Relaxed structures from a DFT study of gaseous CrO2F2; name: difluorodioxochromium

They can include metastable forms and fragments. An ion may have rearranged or come apart. Learned potentials proposed many of the starting structures.

The neutral form of CrO2F2 (1 Cr, 2 F and 2 O atoms, singlet), relaxed in ωB97X-D3(BJ):
5
pbc="F F F"
Cr -0.03 -0.009 -0.014
O -0.251 -1.09 -1.073
O -1.39 0.59 0.346
F 0.68 -0.699 1.376
F 0.991 1.209 -0.635

The cation of CrO2F2 (1 Cr, 2 F and 2 O atoms, charge +1, doublet), relaxed in ωB97X-D3(BJ):
5
pbc="F F F"
Cr -0.007 0.035 0.053
O 0.786 -1.308 -0.218
O -0.577 0.234 -1.413
F 1.028 1.255 0.449
F -1.23 -0.216 1.128

The anion of CrO2F2 (1 Cr, 2 F and 2 O atoms, charge -1, doublet), relaxed in ωB97X-D3(BJ):
5
pbc="F F F"
Cr -0.123 -0.044 -0.057
O -0.163 -1.188 -1.143
O -1.502 0.597 0.369
F 0.767 -0.613 1.401
F 1.021 1.248 -0.569
